Relaxed structures: I4/mmm In(101) on Fm-3m Al(111)

9 cells of In(101) on 13 of Al(111), with [010] along [3-41]; the film is strained by +2.2% and +1.6% in the plane and −3.2% along its normal. The learned potential PET-MAD placed the film on the substrate, for up to three pairs of terminations. DFT then relaxed up to 6 Å on each side of the interface, with the rest of the substrate held and the rest of the film rigid, and the same atoms of each slab alone.

The interface (Al78In45), relaxed in r2SCAN+rVV10:
123
Lattice="-2.8127 9.7434 0 -7.0317 -7.3076 0 0 0 38.4" pbc="T T F"
Al -7.033 -4.069 6.979
Al -4.221 -4.069 6.979
Al -8.44 -1.633 6.979
Al -5.627 -1.633 6.979
Al -2.814 -1.633 6.979
Al -7.033 0.803 6.979
Al -4.221 0.803 6.979
Al -1.408 0.803 6.979
Al -8.44 3.239 6.979
Al -5.627 3.239 6.979
Al -2.814 3.239 6.979
Al -4.221 5.675 6.979
Al -2.814 8.111 6.979
Al -7.03 -5.688 9.297
Al -5.624 -3.252 9.297
Al -7.03 -0.816 9.297
Al -4.217 -0.816 9.297
Al -1.405 -0.816 9.297
Al -8.436 1.62 9.297
Al -5.624 1.62 9.297
Al -2.811 1.62 9.297
Al -7.03 4.056 9.297
Al -4.217 4.056 9.297
Al -1.405 4.056 9.297
Al -5.624 6.492 9.297
Al -2.811 6.492 9.297
Al -5.625 -4.872 11.594
Al -7.032 -2.436 11.594
Al -4.219 -2.436 11.594
Al -8.438 0 11.594
Al -5.625 0 11.594
Al -2.813 0 11.594
Al 0 0 11.594
Al -7.032 2.436 11.594
Al -4.219 2.436 11.594
Al -1.406 2.436 11.594
Al -5.625 4.872 11.594
Al -2.813 4.872 11.594
Al -4.219 7.308 11.594
Al -7.032 -4.06 13.89
Al -4.219 -4.06 13.89
Al -8.438 -1.624 13.89
Al -5.625 -1.624 13.89
Al -2.813 -1.624 13.89
Al -7.032 0.812 13.89
Al -4.219 0.812 13.89
Al -1.406 0.812 13.89
Al -8.438 3.248 13.89
Al -5.625 3.248 13.89
Al -2.813 3.248 13.89
Al -4.219 5.684 13.89
Al -2.813 8.12 13.89
Al -7.05 -5.675 16.177
Al -5.636 -3.238 16.183
Al -7.027 -0.8 16.18
Al -4.207 -0.802 16.181
Al -1.409 -0.794 16.2
Al -8.444 1.638 16.175
Al -5.623 1.629 16.166
Al -2.821 1.633 16.175
Al -7.046 4.065 16.165
Al -4.228 4.081 16.164
Al -1.418 4.083 16.183
Al -5.627 6.512 16.179
Al -2.816 6.525 16.177
Al -5.645 -4.88 18.474
Al -7.038 -2.426 18.519
Al -4.25 -2.429 18.48
Al -8.433 0.007 18.485
Al -5.621 0.023 18.483
Al -2.834 0.035 18.539
Al -9.84 2.437 18.536
Al -7.02 2.435 18.464
Al -4.225 2.487 18.459
Al -1.418 2.459 18.493
Al -5.667 4.88 18.452
Al -2.833 4.896 18.48
Al -4.249 7.306 18.524
In -5.5 -3.587 21.065
In -3.147 -1.482 21.071
In -6.789 -0.563 21.067
In -1.109 1.052 21.077
In -4.439 1.572 21.106
In -7.681 3.048 21.133
In -1.756 4.136 21.061
In -4.786 5.082 21.124
In -2.764 7.738 21.082
In -5.627 3.219 23.623
In -6.18 -5.596 23.697
In -3.674 -3.32 23.662
In -7.038 -2.427 23.666
In -1.415 -0.807 23.712
In -4.711 -0.107 23.685
In -7.972 0.893 23.671
In -2.42 2.413 23.66
In -3.185 5.692 23.686
In -7.535 -4.228 26.238
In -5.191 -1.792 26.238
In -8.473 -0.98 26.238
In -2.847 0.644 26.238
In -6.129 1.456 26.238
In -9.411 2.268 26.238
In -3.785 3.892 26.238
In -7.067 4.703 26.238
In -4.723 7.139 26.238
In -5.669 -3.694 28.786
In -3.325 -1.258 28.786
In -6.607 -0.446 28.786
In -0.981 1.178 28.786
In -4.263 1.99 28.786
In -7.544 2.802 28.786
In -1.919 4.426 28.786
In -5.2 5.238 28.786
In -2.856 7.674 28.786
In -6.153 -5.585 31.432
In -3.809 -3.149 31.432
In -7.09 -2.337 31.432
In -1.465 -0.713 31.432
In -4.746 0.099 31.432
In -8.028 0.911 31.432
In -2.402 2.535 31.432
In -5.684 3.347 31.432
In -3.34 5.783 31.432

The strained slab of I4/mmm In(101) alone (In45), relaxed in r2SCAN+rVV10:
45
Lattice="-2.8127 9.7434 0 -7.0317 -7.3076 0 0 0 24" pbc="T T F"
In -5.6 -3.736 6.835
In -3.256 -1.3 6.835
In -6.537 -0.488 6.835
In -0.912 1.136 6.835
In -4.193 1.948 6.835
In -7.475 2.76 6.835
In -1.849 4.383 6.835
In -5.131 5.195 6.835
In -2.787 7.631 6.835
In -6.115 -5.766 9.463
In -3.771 -3.33 9.463
In -7.052 -2.518 9.463
In -1.427 -0.894 9.463
In -4.709 -0.082 9.463
In -7.99 0.73 9.463
In -2.365 2.353 9.463
In -5.646 3.165 9.463
In -3.302 5.601 9.463
In -7.519 -4.328 11.994
In -5.175 -1.892 11.994
In -8.457 -1.08 11.994
In -2.831 0.544 11.994
In -6.113 1.356 11.994
In -9.394 2.168 11.994
In -3.769 3.791 11.994
In -7.05 4.603 11.994
In -4.706 7.039 11.994
In -5.653 -3.794 14.541
In -3.309 -1.358 14.541
In -6.59 -0.546 14.541
In -0.965 1.078 14.541
In -4.246 1.89 14.541
In -7.528 2.702 14.541
In -1.903 4.326 14.541
In -5.184 5.138 14.541
In -2.84 7.574 14.541
In -6.136 -5.685 17.188
In -3.792 -3.249 17.188
In -7.074 -2.437 17.188
In -1.448 -0.813 17.188
In -4.73 -0.001 17.188
In -8.011 0.811 17.188
In -2.386 2.435 17.188
In -5.668 3.247 17.188
In -3.324 5.682 17.188
